Relaxed surfaces of SiGaTe (P-3m1)

Miller indices refer to the conventional cell with roughly a = 4.0 Å, c = 12.6 Å. A slab's termination, or an adsorbate's site, needn't be the most stable one. Unless it was free, the lattice is the bulk crystal's, which may come from another functional.

A (0001) slab (2 Ga, 2 Si and 2 Te atoms), relaxed in r2SCAN:
6
Lattice="3.9966 0 0 -1.9983 3.4612 0 0 0 22.3511" pbc="T T F"
Te 0 0 7.139
Ga 1.998 1.154 8.424
Si 1.998 1.154 10.817
Si 0 2.307 11.534
Ga 0 2.307 13.927
Te 0 0 15.212
